Relaxed structures from a DFT study of interstitial C near the interface of SiO2 on 4H-SiC(1-100)

They can include metastable forms and reference structures, such as a clean host or a free molecule. Learned potentials proposed many of the starting structures, and made any amorphous part.

A periodic cell (C81H4O69Si112), relaxed in r2SCAN:
266
Lattice="12.3112 0 0 0 10.0772 0 -0.1149 0.7693 25.09" pbc="T T T"
Si 7.634 5.182 0.188
Si 4.54 5.29 0.172
C 7.771 7.085 0.207
C 1.499 7.193 0.238
C 4.613 7.203 0.162
H 3.045 10.038 0.17
Si 10.761 5.155 0.346
Si 1.49 5.303 0.309
C 10.753 7.046 0.376
Si 6.108 2.703 1.133
Si 3.039 2.793 1.115
C 6.087 4.588 1.051
C 9.164 4.552 1.125
Si 3.065 7.773 1.13
Si 6.173 7.785 1.054
Si -0.005 2.661 1.154
Si 9.195 2.708 1.222
C 0.001 4.546 1.17
C 3.046 4.686 1.18
Si 9.224 7.771 1.198
Si 12.292 7.771 1.184
C 3.053 9.641 1.195
C 12.244 9.649 1.19
C 6.178 9.667 1.156
C 9.203 9.665 1.176
Si 1.509 0.205 2.037
Si 4.603 0.214 2.018
C 1.54 2.097 2.025
C 4.562 2.112 1.999
Si 7.675 0.201 2.086
Si 10.734 0.197 2.092
C 7.644 2.097 2.064
C 10.754 2.091 2.067
Si 6.122 5.227 2.872
Si 9.192 5.222 2.911
Si 12.294 5.21 2.943
Si 3.057 5.26 2.942
C -0.014 7.111 2.941
C 3.065 7.147 2.915
C 6.161 7.126 2.851
C 9.219 7.118 2.946
Si 1.524 2.715 3.81
Si 4.582 2.719 3.792
Si 7.662 2.715 3.824
Si 10.752 2.712 3.829
C 1.522 4.604 3.835
C 4.597 4.609 3.8
C 7.656 4.603 3.797
C 10.739 4.599 3.811
Si 7.675 7.745 3.808
Si 10.758 7.741 3.833
Si 1.525 7.756 3.818
Si 4.615 7.762 3.777
C 1.51 9.644 3.816
C 4.606 9.65 3.799
C 7.679 9.633 3.842
C 10.746 9.63 3.849
Si -0.021 0.193 4.717
Si 3.058 0.193 4.693
Si 6.135 0.195 4.704
Si 9.213 0.19 4.73
C -0.019 2.09 4.704
C 3.055 2.088 4.694
C 6.123 2.089 4.686
C 9.21 2.087 4.713
Si 1.516 5.233 5.608
Si 4.599 5.234 5.576
Si 7.669 5.233 5.58
Si 10.747 5.232 5.591
C 1.524 7.128 5.597
C 4.61 7.131 5.564
C 7.678 7.125 5.585
C 10.756 7.123 5.604
Si -0.026 2.712 6.478
Si 3.052 2.712 6.465
Si 6.133 2.71 6.455
Si 9.218 2.712 6.487
C 3.062 4.602 6.486
C 6.13 4.598 6.458
C 9.214 4.601 6.477
C 12.278 4.601 6.489
Si -0.017 7.748 6.489
Si 3.07 7.749 6.472
Si 9.217 7.749 6.486
Si 6.143 7.752 6.467
C -0.023 9.637 6.493
C 3.056 9.637 6.473
C 6.14 9.639 6.477
C 9.221 9.637 6.501
C 4.597 2.084 7.323
C 1.506 2.085 7.352
C 7.673 2.085 7.351
C 10.759 2.093 7.392
Si 1.515 10.268 7.37
Si 4.596 10.266 7.35
Si 7.681 10.269 7.37
Si 10.758 10.272 7.394
Si 6.131 5.229 8.226
C 6.154 7.122 8.236
Si -0.038 5.23 8.272
Si 3.064 5.228 8.272
Si 9.219 5.232 8.259
C -0.019 7.123 8.266
C 3.075 7.122 8.255
C 9.221 7.126 8.265
Si 1.496 2.701 9.123
Si 4.601 2.709 9.076
Si 7.673 2.711 9.12
C 1.5 4.591 9.141
C 7.664 4.599 9.092
Si 1.529 7.746 9.138
Si 4.63 7.737 9.133
Si 7.681 7.753 9.148
C 4.603 9.621 9.118
C 7.688 9.638 9.146
Si 10.762 2.714 9.183
C 4.617 4.598 9.159
C 10.738 4.604 9.203
Si 10.757 7.751 9.161
C 1.509 9.633 9.15
C 10.762 9.642 9.177
C 3.061 2.05 9.911
C 6.118 2.076 9.956
C 9.205 2.084 10.027
Si 3.065 10.23 10.008
Si 6.134 10.27 9.991
C -0.004 2.099 10.105
Si -0.016 10.272 10.084
Si 9.221 10.271 10.059
Si 7.649 5.237 10.837
Si 1.497 5.238 10.909
C 1.542 7.128 10.91
C 4.673 7.118 10.918
C 7.678 7.134 10.936
C 10.765 7.144 10.946
Si 4.654 5.224 10.971
Si 10.742 5.259 11.008
Si 3.044 2.7 11.609
Si 6.074 2.679 11.71
C 3.045 4.589 11.738
Si 9.218 2.698 11.798
C 9.128 4.584 11.773
Si 3.12 7.698 11.77
Si 0.004 7.759 11.797
Si 6.17 7.814 11.827
Si 9.226 7.779 11.821
C 3.076 9.569 11.795
C 6.14 9.684 11.757
Si -0.003 2.756 11.924
C -0.028 4.647 11.919
C 6.209 4.553 11.851
C -0.017 9.625 11.884
C 9.219 9.679 11.866
C 1.622 2.045 12.65
C 4.525 2.09 12.585
C 7.615 2.124 12.63
Si 4.592 10.28 12.649
C 10.744 2.094 12.711
Si 1.568 10.216 12.696
Si 7.642 10.329 12.684
Si 10.767 10.298 12.8
O 8.677 5.019 13.129
O 3.292 6.928 13.227
O 0.033 7.09 13.289
Si 3.01 5.334 13.446
Si 7.145 4.471 13.518
O 6.299 7.526 13.472
Si 0.113 5.491 13.615
H 10.682 2.484 13.737
C 9.076 7.458 13.745
O 7.339 2.863 13.879
O 2.137 2.513 13.951
Si 3.779 2.772 14.12
H 4.621 9.827 14.056
O 1.594 5.221 14.197
O 1.692 9.694 14.225
O 7.536 9.756 14.214
O 4.034 4.399 14.309
O 10.792 9.867 14.38
O 9.972 7.107 14.482
Si 7.459 8.141 14.482
O 11.438 4.989 14.787
O 6.652 5.15 14.865
O 4.218 2.079 15.484
Si 1.692 8.983 15.677
O 2.715 7.714 15.771
Si 11.122 9.434 15.917
O 0.159 8.516 15.971
O 7.423 7.946 16.088
Si 11.327 4.687 16.372
Si 6.094 5.176 16.386
O 5.024 6.398 16.429
O 10.989 3.107 16.497
O 9.83 8.816 16.641
O 2.227 10.092 16.749
O 11.526 0.629 16.812
Si 3.943 7.518 16.829
Si 4.194 2.845 16.912
O 5.49 3.788 16.96
O 2.952 3.872 17.07
O 0.441 4.946 17.143
O 10.118 5.483 17.08
O 4.575 9.026 17.059
O 7.407 5.317 17.271
Si 8.416 8.427 17.317
Si 11.695 2.046 17.489
O 0.936 2.441 17.715
Si 3.549 10.153 17.701
Si 1.534 3.945 17.828
O 4.142 1.574 17.92
Si 8.795 5.575 18.012
O 7.699 9.7 18.063
O 3.265 7.098 18.245
O 8.665 7.182 18.366
O 11.042 2.152 18.955
O 8.89 4.407 19.158
O 3.169 9.604 19.179
O 1.827 4.354 19.363
Si 3.345 8.035 19.568
O 9.586 9.838 19.646
Si 8.009 10.261 19.577
O 7.89 1.839 19.838
O 4.835 7.831 20.154
Si 8.576 3.298 20.336
O 11.707 8.196 20.346
O 2.102 7.629 20.494
Si 11.295 2.192 20.552
O 7.024 9.372 20.568
Si 10.682 9.409 20.753
Si 1.224 4.366 20.861
O 0.226 3.105 21.021
O 0.398 5.76 21.045
O 11.544 0.674 21.073
O 9.928 2.847 21.115
Si 0.618 7.368 21.069
Si 6.118 8.099 21.096
O 6.949 6.708 21.237
O 7.79 4.215 21.451
O 2.458 4.176 21.93
O 9.689 9.001 21.953
Si 7.809 5.682 22.166
O 9.254 6.45 22.356
O 0.615 7.909 22.58
O 5.489 8.32 22.561
Si 9.388 7.915 23.074
O 2.938 8.974 23.118
Si 2.756 4.525 23.482
Si 1.408 8.801 23.647
Si 4.472 8.936 23.626
O 7.313 5.497 23.713
O 0.777 10.317 23.685
O 4.97 10.502 23.736
O 4.106 5.434 23.75
O 7.652 0.911 23.854
O 10.5 0.884 23.887
O 1.467 5.434 23.898
O 8.01 8.262 23.908
H 10.704 5.508 24.026
O 10.665 8.147 24.052
Si 11.99 1.049 24.561
Si 6.177 1.127 24.55
Si 9.076 1.217 24.597
O 2.869 3.275 24.556
O 5.966 2.738 24.742
O -0.085 2.668 24.763
O 9.086 2.84 24.809

A periodic cell (C81H4O69Si112, charge +1, net moment 1 μB), relaxed in r2SCAN:
266
Lattice="12.3112 0 0 0 10.0772 0 -0.1149 0.7693 25.09" pbc="T T T"
C 4.608 7.221 0.14
Si 7.629 5.196 0.166
Si 4.535 5.308 0.156
C 7.764 7.102 0.183
C 1.494 7.211 0.225
H 3.039 10.06 0.158
Si 10.752 5.175 0.329
Si 1.484 5.321 0.294
C 10.744 7.066 0.355
C 6.082 4.607 1.036
Si 6.167 7.804 1.035
Si 6.101 2.723 1.12
Si 12.297 2.682 1.14
Si 3.032 2.812 1.107
C 9.157 4.572 1.112
Si 3.059 7.793 1.112
C 6.171 9.686 1.143
Si 9.188 2.729 1.209
C 12.302 4.567 1.155
C 3.04 4.706 1.167
Si 9.216 7.79 1.178
Si 12.283 7.791 1.165
C 3.046 9.662 1.183
C 9.195 9.685 1.162
C 12.236 9.669 1.176
Si 1.5 0.226 2.022
Si 4.597 0.235 2.003
C 1.53 2.118 2.014
C 4.557 2.133 1.99
Si 7.669 0.221 2.071
Si 10.725 0.217 2.078
C 7.638 2.118 2.054
C 10.745 2.112 2.058
C 6.153 7.148 2.837
Si 6.117 5.249 2.856
Si 9.183 5.244 2.896
Si 12.283 5.232 2.927
Si 3.05 5.282 2.928
C 9.209 7.14 2.931
C 12.286 7.133 2.927
C 3.057 7.17 2.903
Si 1.513 2.738 3.795
Si 4.576 2.741 3.78
Si 7.656 2.738 3.813
Si 10.742 2.735 3.818
C 1.513 4.627 3.818
C 4.592 4.632 3.791
C 7.649 4.626 3.789
C 10.727 4.623 3.804
Si 1.514 7.779 3.802
Si 4.608 7.784 3.762
Si 7.668 7.768 3.793
Si 10.748 7.764 3.818
C 1.5 9.667 3.805
C 4.599 9.673 3.789
C 7.672 9.656 3.832
C 10.736 9.652 3.839
Si 3.048 0.216 4.675
Si 6.128 0.219 4.69
Si 9.205 0.214 4.72
Si 12.279 0.216 4.704
C 3.044 2.111 4.679
C 6.117 2.113 4.681
C 9.202 2.112 4.711
C 12.28 2.113 4.698
Si 1.504 5.258 5.583
Si 4.595 5.259 5.564
Si 7.664 5.258 5.57
Si 10.733 5.257 5.582
C 10.744 7.148 5.597
C 1.509 7.153 5.588
C 4.602 7.156 5.555
C 7.671 7.15 5.576
Si 3.038 2.736 6.443
Si 6.13 2.737 6.445
Si 9.209 2.739 6.484
Si 12.27 2.738 6.469
C 3.05 4.626 6.463
C 6.13 4.624 6.459
C 9.2 4.629 6.487
C 12.27 4.627 6.472
Si 3.057 7.774 6.452
Si 6.138 7.777 6.452
Si 9.208 7.775 6.478
Si 12.278 7.776 6.481
C 3.044 9.662 6.46
C 6.135 9.665 6.469
C 9.212 9.663 6.497
C 12.275 9.663 6.486
C 1.493 2.109 7.341
C 4.584 2.107 7.301
Si 4.587 10.291 7.327
C 7.668 2.116 7.358
C 10.745 2.12 7.402
Si 1.503 10.292 7.352
Si 7.674 10.296 7.363
Si 10.747 10.299 7.388
Si 3.045 5.255 8.233
Si 6.134 5.258 8.225
Si 12.266 5.259 8.244
C 3.059 7.149 8.243
C 6.148 7.149 8.228
Si 9.207 5.261 8.272
C 9.212 7.154 8.267
C 12.271 7.152 8.273
Si 4.582 2.73 9.04
Si 1.478 2.726 9.103
Si 7.674 2.746 9.125
C 1.49 4.616 9.119
C 4.596 4.619 9.113
Si 1.513 7.773 9.125
Si 4.619 7.768 9.103
Si 7.675 7.775 9.14
C 4.593 9.648 9.102
C 1.496 9.659 9.14
C 7.683 9.664 9.145
Si 10.745 2.747 9.195
C 7.652 4.635 9.156
C 10.751 4.639 9.183
Si 10.733 7.784 9.177
C 10.749 9.674 9.179
C 3.047 2.07 9.888
C 6.101 2.094 9.921
Si 3.053 10.25 9.982
Si 6.126 10.284 9.973
C -0.014 2.127 10.111
C 9.186 2.122 10.075
Si -0.025 10.299 10.076
Si 9.211 10.308 10.063
Si 1.476 5.26 10.876
Si 4.601 5.261 10.876
C 1.523 7.149 10.908
C 4.658 7.147 10.889
C 7.673 7.169 10.937
Si 7.653 5.281 10.95
Si 10.754 5.291 10.987
C 10.721 7.184 10.998
Si 3.025 2.715 11.574
Si 6.055 2.675 11.641
C 3.032 4.601 11.689
C 9.195 4.584 11.667
Si 3.11 7.723 11.737
C 6.098 4.586 11.826
Si -0.013 7.788 11.808
Si 6.166 7.829 11.812
C 3.062 9.587 11.776
C 6.136 9.702 11.752
Si -0.021 2.781 11.923
Si 9.191 2.759 11.883
C -0.018 4.674 11.92
Si 9.17 7.832 11.875
C -0.02 9.653 11.881
C 9.206 9.724 11.864
C 4.513 2.073 12.542
C 1.616 2.078 12.637
Si 4.584 10.264 12.621
C 10.737 2.116 12.747
C 7.533 2.195 12.673
Si 1.562 10.245 12.683
Si 7.626 10.363 12.7
Si 10.759 10.314 12.799
O 3.334 6.935 13.196
O 0.037 7.115 13.31
Si 3.049 5.35 13.356
O 6.343 7.496 13.445
O 8.929 7.455 13.487
Si 6.167 4.371 13.645
Si 0.17 5.516 13.609
H 10.72 2.483 13.784
O 7.092 2.999 13.852
O 2.155 2.55 13.951
H 4.614 9.849 14.041
Si 3.788 2.673 14.084
O 4.287 4.367 14.102
O 1.679 5.206 14.183
O 7.598 9.681 14.182
O 1.73 9.782 14.224
Si 7.637 8.049 14.331
O 10.819 9.814 14.356
O 11.458 5.118 14.788
O 6.571 5.219 14.916
O 4.279 2.156 15.493
O 2.822 7.821 15.719
Si 1.757 9.055 15.668
O 8.753 1.628 15.917
O 7.668 7.797 15.93
O 0.244 8.538 15.949
Si 11.195 9.435 15.893
C 7.805 1.984 16.413
O 11.077 3.135 16.43
Si 11.361 4.724 16.36
Si 6.095 5.276 16.483
O 5.087 6.535 16.527
O 9.96 8.711 16.607
O 11.564 0.652 16.766
O 2.256 10.161 16.759
Si 4.173 2.923 16.933
Si 3.974 7.642 16.86
O 2.905 3.923 16.974
O 5.42 3.915 17.021
O 10.119 5.478 17.038
O 4.605 9.14 17.122
O 0.45 5.002 17.154
Si 8.518 8.359 17.247
O 7.441 5.3 17.297
Si 11.723 2.065 17.46
O 0.952 2.477 17.733
Si 1.536 3.987 17.827
Si 3.544 10.236 17.757
O 4.108 1.672 17.95
Si 8.837 5.553 18.026
O 7.762 9.627 17.97
O 3.201 7.211 18.216
O 8.715 7.16 18.354
O 11.024 2.157 18.903
O 8.942 4.372 19.141
O 3.155 9.677 19.225
O 1.88 4.386 19.349
Si 8.03 10.216 19.503
Si 3.32 8.091 19.579
O 9.606 9.807 19.592
O 7.913 1.803 19.775
O 4.819 7.839 20.115
Si 8.587 3.263 20.316
O 11.699 8.175 20.332
Si 11.303 2.182 20.505
O 2.093 7.654 20.5
O 7.028 9.339 20.48
Si 10.686 9.399 20.725
Si 1.241 4.369 20.843
O 0.236 3.106 20.943
O 11.562 0.663 21.013
O 0.409 5.757 21.029
O 9.935 2.809 21.095
Si 0.611 7.367 21.07
Si 6.11 8.092 21.058
O 6.921 6.69 21.21
O 7.802 4.206 21.414
O 2.456 4.168 21.924
O 9.683 9.02 21.926
Si 7.803 5.676 22.14
O 9.237 6.469 22.318
O 5.482 8.353 22.517
O 0.601 7.915 22.577
Si 9.373 7.931 23.047
O 2.931 8.988 23.097
Si 2.753 4.534 23.474
Si 1.401 8.818 23.633
Si 4.469 8.954 23.599
O 4.102 5.446 23.737
O 7.318 5.497 23.69
O 0.767 10.333 23.668
O 4.966 10.518 23.719
O 7.646 0.93 23.839
O 10.494 0.902 23.87
O 1.465 5.447 23.885
O 7.994 8.276 23.881
H 10.69 5.526 24.009
O 10.647 8.162 24.029
Si 6.171 1.146 24.535
Si 11.982 1.068 24.546
Si 9.07 1.238 24.581
O 2.864 3.287 24.551
O -0.093 2.687 24.75
O 5.959 2.756 24.731
O 9.08 2.86 24.798

A periodic cell (C81H4O69Si112, charge +1, net moment 1 μB), relaxed in r2SCAN:
266
Lattice="12.3112 0 0 0 10.0772 0 -0.1149 0.7693 25.09" pbc="T T T"
Si 7.617 5.184 0.233
Si 4.543 5.285 0.185
C 7.76 7.082 0.226
C 1.5 7.186 0.231
C 4.613 7.197 0.157
H 3.048 10.037 0.163
Si 10.759 5.149 0.345
Si 1.49 5.298 0.314
C 10.747 7.041 0.359
Si -0.004 2.657 1.145
Si 6.104 2.698 1.135
Si 3.04 2.787 1.139
C 9.162 4.55 1.127
C 6.075 4.583 1.08
Si 3.065 7.771 1.123
Si 6.166 7.784 1.058
Si 9.194 2.705 1.215
C -0.001 4.543 1.168
C 3.045 4.682 1.186
Si 9.223 7.771 1.193
Si 12.289 7.768 1.167
C 3.053 9.639 1.187
C 12.245 9.646 1.18
C 6.174 9.665 1.152
C 9.202 9.664 1.17
Si 1.509 0.203 2.028
Si 4.602 0.213 2.013
C 1.535 2.094 2.027
C 4.564 2.108 2.008
Si 7.673 0.2 2.078
Si 10.734 0.196 2.081
C 7.643 2.095 2.059
C 10.754 2.09 2.058
Si 6.114 5.227 2.881
Si 9.191 5.223 2.909
Si 12.293 5.21 2.937
Si 3.056 5.262 2.943
C 3.063 7.149 2.912
C 6.155 7.127 2.853
C 9.216 7.119 2.942
C 12.294 7.111 2.929
Si 1.522 2.717 3.805
Si 4.583 2.72 3.793
Si 7.661 2.717 3.816
Si 10.752 2.713 3.818
C 1.521 4.606 3.83
C 4.593 4.61 3.805
C 7.654 4.605 3.795
C 10.738 4.6 3.804
Si 7.672 7.748 3.801
Si 10.757 7.744 3.821
Si 1.522 7.758 3.808
Si 4.612 7.764 3.774
C 1.51 9.645 3.809
C 7.677 9.635 3.836
C 10.746 9.632 3.839
C 4.605 9.651 3.796
Si -0.021 0.195 4.703
Si 3.057 0.195 4.683
Si 6.133 0.198 4.695
Si 9.212 0.193 4.716
C -0.021 2.091 4.696
C 3.054 2.09 4.689
C 6.124 2.092 4.684
C 9.21 2.09 4.702
Si 1.518 5.238 5.596
Si 4.6 5.239 5.571
Si 7.666 5.238 5.571
Si 10.745 5.237 5.575
C 1.522 7.132 5.594
C 4.608 7.135 5.563
C 7.674 7.13 5.579
C 10.754 7.127 5.595
Si 6.134 2.717 6.448
Si -0.025 2.718 6.462
Si 3.054 2.717 6.454
Si 9.216 2.717 6.471
C 3.067 4.607 6.475
C 6.13 4.605 6.458
C 9.211 4.606 6.461
C 12.278 4.606 6.473
Si -0.022 7.755 6.478
Si 3.07 7.755 6.463
Si 6.141 7.758 6.461
Si 9.214 7.757 6.469
C -0.021 9.642 6.48
C 3.057 9.643 6.465
C 6.139 9.644 6.471
C 9.22 9.644 6.488
C 1.507 2.09 7.338
C 4.597 2.091 7.319
C 7.674 2.093 7.343
Si 4.597 10.272 7.341
C 10.759 2.099 7.374
Si 1.516 10.275 7.352
Si 7.679 10.276 7.355
Si 10.759 10.279 7.37
Si -0.036 5.24 8.241
Si 3.076 5.236 8.248
Si 6.133 5.238 8.222
Si 9.212 5.242 8.228
C 6.151 7.13 8.238
C 9.214 7.135 8.248
C -0.029 7.132 8.266
C 3.075 7.13 8.253
Si 1.504 2.707 9.098
Si 4.604 2.719 9.068
Si 7.674 2.721 9.105
C 1.512 4.597 9.096
C 7.671 4.609 9.086
Si 4.629 7.746 9.133
Si 1.526 7.761 9.118
Si 7.682 7.764 9.135
Si 10.734 7.766 9.147
C 1.512 9.644 9.137
C 4.604 9.629 9.114
C 7.688 9.648 9.133
Si 10.76 2.724 9.153
C 4.62 4.609 9.162
C 10.734 4.616 9.16
C 10.764 9.652 9.154
C 3.062 2.06 9.905
C 6.121 2.086 9.952
C 9.211 2.092 10.003
Si 3.068 10.24 9.996
Si 6.136 10.28 9.981
Si 9.226 10.286 10.025
C -0.003 2.107 10.077
Si -0.014 10.287 10.052
Si 1.524 5.25 10.829
Si 7.663 5.252 10.825
Si 10.72 5.276 10.933
C 1.528 7.142 10.897
C 4.667 7.129 10.934
C 7.687 7.149 10.928
Si 4.663 5.237 10.974
C 10.713 7.167 10.961
Si 3.05 2.709 11.601
Si 6.083 2.693 11.701
C 3.036 4.601 11.728
C 9.153 4.575 11.75
Si -0.025 7.808 11.737
Si 9.228 2.695 11.768
C -0.016 4.641 11.771
C 6.234 4.567 11.848
Si 3.107 7.713 11.765
Si 6.179 7.823 11.822
C 3.08 9.584 11.791
C 6.145 9.697 11.753
C 9.229 9.708 11.82
Si 0.005 2.743 11.881
Si 9.178 7.833 11.859
C -0.013 9.652 11.86
C 1.627 2.059 12.642
C 4.529 2.117 12.592
C 7.626 2.137 12.613
Si 4.6 10.297 12.648
C 10.754 2.098 12.7
Si 1.575 10.232 12.683
Si 7.659 10.351 12.652
Si 10.762 10.293 12.779
O 8.765 4.96 13.143
O 3.207 6.931 13.23
Si 0.122 5.531 13.334
O 12.247 7.134 13.251
Si 2.949 5.336 13.435
Si 7.189 4.465 13.497
O 6.385 7.528 13.457
O 8.975 7.577 13.502
H 10.681 2.487 13.726
O 7.358 2.86 13.872
O 2.132 2.52 13.953
Si 3.773 2.797 14.128
O 1.468 5.21 14.149
H 4.632 9.844 14.056
O 1.7 9.718 14.218
O 7.626 9.758 14.174
O 3.952 4.436 14.339
Si 7.656 8.131 14.324
O 10.79 9.782 14.346
C 11.119 4.995 14.597
O 6.625 5.15 14.809
O 4.257 2.144 15.498
O 11.062 5.662 15.624
Si 1.768 9.043 15.683
O 2.792 7.766 15.754
O 7.646 7.878 15.922
Si 11.137 9.462 15.904
O 0.224 8.632 16.039
Si 6.198 5.201 16.361
O 5.151 6.442 16.484
O 11.374 0.794 16.658
O 9.939 8.701 16.688
O 2.334 10.148 16.74
O 10.934 3.34 16.782
Si 4.019 7.542 16.823
Si 4.287 2.88 16.94
O 5.576 3.841 16.991
O 7.643 5.282 17.072
O 4.665 9.04 17.069
O 3.026 3.886 17.156
Si 11.291 4.854 17.15
Si 8.429 8.431 17.266
Si 11.689 2.077 17.518
O 0.536 5.032 17.472
O 0.946 2.453 17.602
Si 3.649 10.173 17.71
O 4.252 1.592 17.93
Si 1.634 3.881 17.945
O 10.241 5.603 18.042
O 7.733 9.74 17.968
O 3.274 7.113 18.2
Si 8.618 5.626 18.292
O 8.396 7.248 18.424
O 11.144 2.073 19.015
O 3.242 9.608 19.174
O 8.438 4.393 19.325
O 1.902 4.115 19.501
Si 3.339 8.023 19.547
Si 7.974 10.191 19.547
O 9.562 9.803 19.632
O 7.793 1.746 19.906
O 4.798 7.73 20.16
O 2.054 7.649 20.42
O 11.665 8.15 20.363
Si 8.402 3.207 20.465
O 6.995 9.248 20.477
Si 11.251 2.147 20.629
Si 10.628 9.355 20.769
Si 1.218 4.283 20.959
O 0.44 5.717 21.015
O 9.855 2.826 21.072
O 0.148 3.08 21.144
Si 0.608 7.337 21.059
Si 6.094 8.005 21.082
O 11.463 10.703 21.143
O 6.905 6.596 21.241
O 7.695 4.071 21.665
O 9.603 8.919 21.925
O 2.457 4.098 22
Si 7.739 5.603 22.24
O 9.191 6.373 22.39
O 5.491 8.294 22.543
O 0.631 7.871 22.57
Si 9.34 7.855 23.079
O 2.943 8.957 23.102
Si 2.768 4.498 23.53
Si 1.413 8.784 23.635
Si 4.479 8.919 23.614
O 0.768 10.295 23.668
O 4.982 10.483 23.72
O 7.653 0.906 23.848
O 4.116 5.413 23.768
O 7.233 5.501 23.775
O 10.498 0.875 23.878
O 1.475 5.416 23.91
O 7.975 8.231 23.916
H 10.705 5.491 24.028
O 10.635 8.119 24.026
Si 6.175 1.122 24.544
Si 11.991 1.04 24.551
Si 9.075 1.214 24.592
O 2.878 3.247 24.59
O 5.96 2.732 24.743
O -0.08 2.659 24.754
O 9.086 2.837 24.802
